Relaxed crystal structures

Na4ZnP2 (R-3m), relaxed in r2SCAN+rVV10:
{"group": "R-3m", "cell": {"a": 4.943, "c": 24.324}, "sites": [["Na", "6c", 0, 0, 0.2081], ["Na", "6c", 0, 0, 0.3964], ["Zn", "3a", 0, 0, 0], ["P", "6c", 0, 0, 0.0899]]}

NaZnP (P4/nmm), relaxed in PBEsol:
{"group": "P4/nmm", "origin": 2, "cell": {"a": 4.005, "c": 6.858}, "sites": [["Zn", "2a", 0.75, 0.25, 0], ["Na", "2c", 0.25, 0.25, 0.6443], ["P", "2c", 0.25, 0.25, 0.2115]]}

NaZnP (P63/mmc), relaxed in PBEsol:
{"group": "P6_3/mmc", "cell": {"a": 3.993, "c": 8.561}, "sites": [["Na", "2a", 0, 0, 0], ["Zn", "2d", "1/3", "2/3", 0.75], ["P", "2c", "1/3", "2/3", 0.25]]}

NaPbP (P63mc), relaxed in r2SCAN+rVV10:
{"group": "P6_3mc", "cell": {"a": 4.053, "c": 11.179}, "sites": [["Pb", "2a", 0, 0, 0], ["P", "2b", "1/3", "2/3", 0.1231], ["Na", "2b", "1/3", "2/3", 0.7723]]}

CsNa2P (Fm-3m), relaxed in r2SCAN+rVV10:
{"group": "Fm-3m", "cell": {"a": 7.515}, "sites": [["P", "4a", 0, 0, 0], ["Cs", "4b", 0.5, 0.5, 0.5], ["Na", "8c", 0.25, 0.25, 0.25]]}

NaSnP (R3m), relaxed in r2SCAN+rVV10:
{"group": "R3m", "cell": {"a": 3.867, "c": 17.609}, "sites": [["Na", "3a", 0, 0, 0], ["P", "3a", 0, 0, 0.2196], ["Sn", "3a", 0, 0, 0.811]]}
